Relaxed structures: Cu3Sn with Fe on 6 of 30 Cu sites and Al on 2 of 10 Sn sites

The cell and atoms relaxed within their starting symmetry. The learned potential PET-MAD chose the sites of any additives.

The crystal (Al2Cu24Fe6Sn8), relaxed in r2SCAN:
{"group": "Amm2", "cell": {"a": 4.28, "b": 5.378, "c": 47.604}, "sites": [["Al", "2a", 0, 0, 0.1664], ["Al", "2b", 0.5, 0, 0.6356], ["Cu", "2a", 0, 0, 0.6666], ["Cu", "2a", 0, 0, 0.7671], ["Cu", "2a", 0, 0, 0.8695], ["Cu", "2a", 0, 0, 0.972], ["Cu", "2b", 0.5, 0, 0.0324], ["Cu", "2b", 0.5, 0, 0.2265], ["Cu", "2b", 0.5, 0, 0.3278], ["Cu", "2b", 0.5, 0, 0.4306], ["Cu", "4d", 0, 0.2438, 0.0176], ["Cu", "4d", 0, 0.2449, 0.2121], ["Cu", "4d", 0, 0.2457, 0.4153], ["Cu", "4d", 0, 0.2489, 0.3135], ["Cu", "4e", 0.5, 0.2401, 0.9861], ["Cu", "4e", 0.5, 0.2432, 0.1803], ["Cu", "4e", 0.5, 0.245, 0.7821], ["Cu", "4e", 0.5, 0.2478, 0.8844], ["Fe", "2a", 0, 0, 0.5769], ["Fe", "2b", 0.5, 0, 0.1319], ["Fe", "4d", 0, 0.2467, 0.1195], ["Fe", "4e", 0.5, 0.2461, 0.5885], ["Sn", "2a", 0, 0, 0.068], ["Sn", "2a", 0, 0, 0.2633], ["Sn", "2a", 0, 0, 0.3643], ["Sn", "2a", 0, 0, 0.4665], ["Sn", "2b", 0.5, 0, 0.5371], ["Sn", "2b", 0.5, 0, 0.7306], ["Sn", "2b", 0.5, 0, 0.8333], ["Sn", "2b", 0.5, 0, 0.9348]]}
